Relaxed structures from a DFT study of aniline adsorbed on hydroxylated hexagonal La2O3(0001), with 10.0 OH per nm²

They can include metastable forms and reference structures, such as a clean host or a free molecule. Learned potentials proposed many of the starting structures, and made any amorphous part.

A slab (C6H19La36NO60), relaxed in r2SCAN+rVV10 with the first 45 atoms held:
122
Lattice="11.7859 0 0 -5.893 10.2069 0 0 0 33" pbc="T T F"
O 1.963 1.134 5
O 5.891 1.134 5
O 9.82 1.134 5
O -0.001 4.536 5
O 3.927 4.536 5
O 7.856 4.536 5
O -1.966 7.938 5
O 1.963 7.938 5
O 5.891 7.938 5
La -0.001 2.267 5.603
La 3.928 2.267 5.603
La 7.856 2.267 5.603
La -1.965 5.67 5.603
La 1.963 5.67 5.603
La 5.892 5.67 5.603
La -3.93 9.072 5.603
La -0.001 9.072 5.603
La 3.928 9.072 5.603
O 3.926 0 7.106
O 7.855 0 7.106
O 11.784 0 7.106
O 1.962 3.402 7.106
O 5.891 3.402 7.106
O 9.82 3.402 7.106
O -0.002 6.805 7.106
O 3.926 6.805 7.106
O 7.855 6.805 7.106
La 1.96 1.131 8.585
La 5.888 1.131 8.585
La 9.817 1.131 8.585
La -0.005 4.533 8.585
La 3.924 4.533 8.585
La 7.853 4.533 8.585
La -1.969 7.936 8.585
La 1.96 7.936 8.585
La 5.888 7.936 8.585
O -0.004 2.265 9.241
O 3.924 2.265 9.241
O 7.853 2.265 9.241
O -1.968 5.668 9.241
O 1.96 5.668 9.241
O 5.889 5.668 9.241
O -3.933 9.07 9.241
O -0.004 9.07 9.241
O 3.924 9.07 9.241
O 5.891 1.052 11.012
O 1.895 1.177 11.023
O 9.87 1.167 11.027
O 5.896 7.933 10.959
O 3.988 4.553 11.099
O 7.803 4.571 11.096
O -1.932 7.914 11.132
O 1.911 7.886 11.116
O -0.006 4.551 11.248
La 3.911 2.205 11.685
La 7.867 2.227 11.675
La -2.043 5.647 11.744
La 2.043 5.634 11.729
La 5.887 5.777 11.72
La -3.995 9.118 11.747
La 0.007 9.081 11.674
La 3.97 9.081 11.73
La -0.008 2.218 11.809
O 5.793 10.022 13.106
O 5.887 2.776 13.217
O 2.491 3.209 13.324
O 9.333 3.219 13.306
O 4.071 7.092 13.255
O -4.046 7.25 13.304
O 3.604 0.225 13.442
O 8.112 0.153 13.356
H 5.927 3.642 13.697
O -0.03 8.73 14.04
O -1.692 5.887 14.118
O 1.657 5.862 14.1
O 5.952 5.181 14.258
O 0.016 2.366 14.539
La 9.811 1.23 14.662
La 3.707 4.698 14.74
La 5.907 7.701 14.74
La 5.931 0.804 14.802
La 8.149 4.649 14.842
La 2.083 1.42 14.862
La 2.017 8.001 14.934
La -2.092 8.055 14.913
La -0.009 4.661 15.161
O 7.697 2.368 15.643
O 4.179 9.23 15.591
O 4.326 2.446 15.733
O -4.255 9.379 15.713
O 3.885 6.553 16.284
O 7.877 6.63 16.268
O 0.039 6.901 16.312
O 1.959 3.732 16.391
H 4.081 9.108 16.54
O -1.332 9.782 16.528
O 1.509 9.832 16.547
H 7.682 2.231 16.594
H 4.19 2.459 16.685
O -1.939 4.071 16.686
H -4.266 9.26 16.671
H 0.694 9.624 17.028
H 3.861 6.599 17.243
H 7.828 6.753 17.219
H -0.032 7.291 17.188
H -1.922 10.15 17.19
H 2.185 3.942 17.301
H 9.788 2.377 17.423
H -1.995 4.75 17.366
N 9.813 1.348 17.513
H 8.93 0.843 17.573
H 0.423 2.44 17.708
C 10.915 0.762 18.092
C 0.362 1.434 18.109
C 1.494 0.811 18.611
H 2.433 1.36 18.629
C 4.966 9.666 18.616
H 4.008 9.155 18.656
C 6.113 9.047 19.093
C -4.448 9.71 19.093
H 6.044 8.039 19.49
H -3.559 9.23 19.485

A slab (C6H19La36NO60), relaxed in r2SCAN+rVV10 with the first 45 atoms held:
122
Lattice="11.7859 0 0 -5.893 10.2069 0 0 0 33" pbc="T T F"
O 1.963 1.134 5
O 5.891 1.134 5
O 9.82 1.134 5
O -0.001 4.536 5
O 3.927 4.536 5
O 7.856 4.536 5
O -1.966 7.938 5
O 1.963 7.938 5
O 5.891 7.938 5
La -0.001 2.267 5.603
La 3.928 2.267 5.603
La 7.856 2.267 5.603
La -1.965 5.67 5.603
La 1.963 5.67 5.603
La 5.892 5.67 5.603
La -3.93 9.072 5.603
La -0.001 9.072 5.603
La 3.928 9.072 5.603
O 3.926 0 7.106
O 7.855 0 7.106
O 11.784 0 7.106
O 1.962 3.402 7.106
O 5.891 3.402 7.106
O 9.82 3.402 7.106
O -0.002 6.805 7.106
O 3.926 6.805 7.106
O 7.855 6.805 7.106
La 1.96 1.131 8.585
La 5.888 1.131 8.585
La 9.817 1.131 8.585
La -0.005 4.533 8.585
La 3.924 4.533 8.585
La 7.853 4.533 8.585
La -1.969 7.936 8.585
La 1.96 7.936 8.585
La 5.888 7.936 8.585
O -0.004 2.265 9.241
O 3.924 2.265 9.241
O 7.853 2.265 9.241
O -1.968 5.668 9.241
O 1.96 5.668 9.241
O 5.889 5.668 9.241
O -3.933 9.07 9.241
O -0.004 9.07 9.241
O 3.924 9.07 9.241
O 5.904 1.058 11.01
O 1.885 1.184 11.043
O 9.891 1.155 11.046
O 5.887 7.933 10.96
O 3.998 4.562 11.076
O 7.804 4.571 11.109
O -1.952 7.916 11.137
O 1.89 7.87 11.108
O 0.002 4.556 11.251
La 3.93 2.214 11.688
La 7.883 2.22 11.684
La -2.043 5.643 11.739
La 5.883 5.779 11.735
La 3.931 9.049 11.724
La -4.002 9.116 11.739
La -0.003 9.087 11.672
La -0.005 2.256 11.794
La 2.067 5.633 11.757
O 5.952 2.779 13.233
O 5.67 9.869 13.239
O 9.35 3.195 13.328
O 4.011 7.071 13.258
O -4.066 7.321 13.321
O 8.097 0.129 13.356
O 3.619 0.231 13.386
O 2.614 3.249 13.351
H 5.91 3.659 13.689
O -0.056 8.704 14.02
O -1.736 5.844 14.099
O 1.614 5.832 14.14
O 5.939 5.193 14.247
O 0.109 2.354 14.392
La 9.922 1.149 14.6
La 5.853 7.784 14.746
La 5.946 0.8 14.791
La 3.711 4.727 14.82
La 2.203 1.423 14.891
La 8.114 4.579 14.863
La -2.131 8.02 14.851
La 1.938 7.97 14.979
La -0.047 4.612 15.142
O 7.842 2.232 15.711
O 4.449 2.546 15.756
O 4.002 9.237 15.752
O -4.549 9.548 15.856
O 7.84 6.701 16.183
O -0.12 6.88 16.295
O -1.794 9.977 16.339
O 1.849 3.55 16.404
O 3.804 6.535 16.359
H -3.96 9.387 16.603
O 1.062 9.669 16.584
H 7.912 2.178 16.669
H 4.296 2.288 16.671
O -2.016 4.254 16.729
H 4.07 9.173 16.712
H -1.113 9.831 17.009
H 7.817 6.705 17.144
H -0.013 7.369 17.117
H 1.702 10.044 17.198
H -0.079 1.688 17.268
H -1.436 2.709 17.349
H 2.155 3.732 17.297
H -1.927 5.056 17.256
H 3.801 6.811 17.279
N 10.7 1.733 17.357
H 5.87 9.662 18.186
C 10.162 0.882 18.31
C 4.908 9.883 18.639
H 8.45 2.123 18.703
C 8.924 1.166 18.902
C 4.303 8.981 19.504
H 4.814 8.056 19.746
C 8.326 0.252 19.759
C 3.056 9.252 20.06
H 7.364 0.488 20.199
H 2.584 8.542 20.727

A slab (C6H19La36NO60), relaxed in r2SCAN+rVV10 with the first 45 atoms held:
122
Lattice="11.7859 0 0 -5.893 10.2069 0 0 0 33" pbc="T T F"
O 1.963 1.134 5
O 5.891 1.134 5
O 9.82 1.134 5
O -0.001 4.536 5
O 3.927 4.536 5
O 7.856 4.536 5
O -1.966 7.938 5
O 1.963 7.938 5
O 5.891 7.938 5
La -0.001 2.267 5.603
La 3.928 2.267 5.603
La 7.856 2.267 5.603
La -1.965 5.67 5.603
La 1.963 5.67 5.603
La 5.892 5.67 5.603
La -3.93 9.072 5.603
La -0.001 9.072 5.603
La 3.928 9.072 5.603
O 3.926 0 7.106
O 7.855 0 7.106
O 11.784 0 7.106
O 1.962 3.402 7.106
O 5.891 3.402 7.106
O 9.82 3.402 7.106
O -0.002 6.805 7.106
O 3.926 6.805 7.106
O 7.855 6.805 7.106
La 1.96 1.131 8.585
La 5.888 1.131 8.585
La 9.817 1.131 8.585
La -0.005 4.533 8.585
La 3.924 4.533 8.585
La 7.853 4.533 8.585
La -1.969 7.936 8.585
La 1.96 7.936 8.585
La 5.888 7.936 8.585
O -0.004 2.265 9.241
O 3.924 2.265 9.241
O 7.853 2.265 9.241
O -1.968 5.668 9.241
O 1.96 5.668 9.241
O 5.889 5.668 9.241
O -3.933 9.07 9.241
O -0.004 9.07 9.241
O 3.924 9.07 9.241
O 5.88 1.046 11.014
O 1.893 1.157 11.04
O 9.891 1.181 11.043
O 5.884 7.932 10.964
O 3.973 4.572 11.101
O 7.783 4.577 11.082
O -1.918 7.877 11.116
O 1.938 7.901 11.134
O -0.002 4.565 11.252
La 3.907 2.215 11.676
La 7.851 2.221 11.677
La 5.887 5.78 11.738
La -3.961 9.073 11.748
La -0.005 9.068 11.658
La 3.987 9.113 11.743
La 0.003 2.252 11.793
La -2.063 5.635 11.754
La 2.044 5.638 11.762
O 5.861 2.794 13.2
O 6.022 9.868 13.24
O 2.487 3.19 13.312
O 9.167 3.254 13.341
O -4.048 7.122 13.297
O 4.031 7.299 13.325
O 3.645 0.122 13.396
O 8.14 0.251 13.389
H 5.866 3.663 13.678
O 0.05 8.654 13.995
O -1.667 5.851 14.14
O 1.739 5.794 14.166
O -0.11 2.37 14.322
O 5.825 5.189 14.259
La 5.89 0.774 14.726
La 1.92 1.29 14.698
La 5.899 7.828 14.744
La 9.634 1.424 14.839
La 8.061 4.726 14.8
La 3.667 4.555 14.888
La -1.995 8.012 14.942
La 2.11 7.995 14.883
La -0.004 4.627 15.205
O 4.121 2.201 15.639
O 7.318 2.534 15.807
O 4.324 9.437 15.79
O -4.09 9.385 15.863
O 3.961 6.592 16.287
O 7.904 6.654 16.305
O 0.085 6.889 16.296
O 1.813 3.488 16.368
O -1.937 3.595 16.363
O 1.7 9.953 16.389
H 7.555 2.084 16.627
H 4.065 2.18 16.603
H 3.792 9.446 16.597
O -1.093 9.657 16.558
H -4.082 8.967 16.729
H 6.141 3.768 16.951
H 0.947 9.784 16.976
H -0.029 7.363 17.125
H -1.77 10.128 17.052
H 5.266 5.226 17.244
H 3.845 6.963 17.166
H 2.068 3.404 17.293
H 9.56 3.576 17.279
H 7.869 6.495 17.253
N 5.591 4.331 17.598
H 5.808 1.766 18.217
C 4.74 3.629 18.424
C 4.957 2.262 18.672
H 3.45 5.297 18.86
C 3.638 4.244 19.04
C 4.088 1.54 19.479
H 4.281 0.486 19.643
C 2.781 3.512 19.85
C 2.99 2.154 20.072
H 1.934 4.012 20.306
H 2.315 1.589 20.701

A slab (C6H19La36NO60), relaxed in r2SCAN+rVV10 with the first 45 atoms held:
122
Lattice="11.7859 0 0 -5.893 10.2069 0 0 0 33" pbc="T T F"
O 1.963 1.134 5
O 5.891 1.134 5
O 9.82 1.134 5
O -0.001 4.536 5
O 3.927 4.536 5
O 7.856 4.536 5
O -1.966 7.938 5
O 1.963 7.938 5
O 5.891 7.938 5
La -0.001 2.267 5.603
La 3.928 2.267 5.603
La 7.856 2.267 5.603
La -1.965 5.67 5.603
La 1.963 5.67 5.603
La 5.892 5.67 5.603
La -3.93 9.072 5.603
La -0.001 9.072 5.603
La 3.928 9.072 5.603
O 3.926 0 7.106
O 7.855 0 7.106
O 11.784 0 7.106
O 1.962 3.402 7.106
O 5.891 3.402 7.106
O 9.82 3.402 7.106
O -0.002 6.805 7.106
O 3.926 6.805 7.106
O 7.855 6.805 7.106
La 1.96 1.131 8.585
La 5.888 1.131 8.585
La 9.817 1.131 8.585
La -0.005 4.533 8.585
La 3.924 4.533 8.585
La 7.853 4.533 8.585
La -1.969 7.936 8.585
La 1.96 7.936 8.585
La 5.888 7.936 8.585
O -0.004 2.265 9.241
O 3.924 2.265 9.241
O 7.853 2.265 9.241
O -1.968 5.668 9.241
O 1.96 5.668 9.241
O 5.889 5.668 9.241
O -3.933 9.07 9.241
O -0.004 9.07 9.241
O 3.924 9.07 9.241
O 5.874 1.059 11.01
O 1.887 1.156 11.047
O 9.893 1.185 11.041
O 5.889 7.933 10.96
O 3.973 4.572 11.108
O 7.779 4.562 11.077
O -1.899 7.871 11.106
O 1.943 7.916 11.138
O -0.01 4.555 11.252
La 3.896 2.222 11.684
La 7.85 2.214 11.689
La 2.034 5.642 11.739
La 5.894 5.78 11.736
La -3.94 9.049 11.723
La -0.006 9.087 11.671
La 3.992 9.117 11.739
La -0.004 2.255 11.795
La -2.075 5.634 11.755
O 5.83 2.781 13.231
O -5.677 9.87 13.238
O 2.43 3.198 13.33
O -4.023 7.07 13.257
O 4.055 7.333 13.329
O 3.685 0.13 13.352
O 8.164 0.231 13.387
O 9.17 3.249 13.351
H 5.865 3.662 13.689
O 0.051 8.706 14.02
O -1.623 5.836 14.135
O 1.729 5.845 14.1
O 5.832 5.195 14.248
O -0.115 2.351 14.399
La 1.86 1.149 14.598
La 5.927 7.79 14.749
La 5.834 0.802 14.788
La 8.065 4.73 14.813
La 2.122 8.02 14.85
La 9.575 1.423 14.899
La 3.661 4.581 14.87
La -1.942 7.971 14.979
La 0.034 4.611 15.136
O 3.939 2.232 15.709
O -4.002 9.238 15.748
O 7.323 2.552 15.755
O 4.581 9.572 15.884
O 3.936 6.711 16.186
O 0.11 6.879 16.294
O 1.801 9.984 16.331
O -1.869 3.565 16.397
O 7.972 6.536 16.356
H 3.985 9.393 16.622
O -1.063 9.671 16.584
H 3.873 2.158 16.666
H 7.478 2.302 16.672
O 1.994 4.252 16.73
H -4.052 9.179 16.709
H 1.126 9.842 17.009
H 3.956 6.715 17.147
H 0.004 7.369 17.116
H -1.686 10.05 17.212
H 0.099 1.594 17.263
H 1.396 2.706 17.329
H 9.623 3.743 17.294
H 1.898 5.053 17.258
H -3.807 6.8 17.279
N 1.099 1.713 17.353
H 6.074 9.602 18.25
C 1.696 0.916 18.317
H 3.325 2.275 18.668
C -4.757 9.889 18.681
C 2.918 1.293 18.892
C -4.089 9.047 19.561
C 3.577 0.439 19.766
H -4.54 8.098 19.831
C -2.858 9.409 20.099
H 4.525 0.747 20.193
H -2.338 8.746 20.778
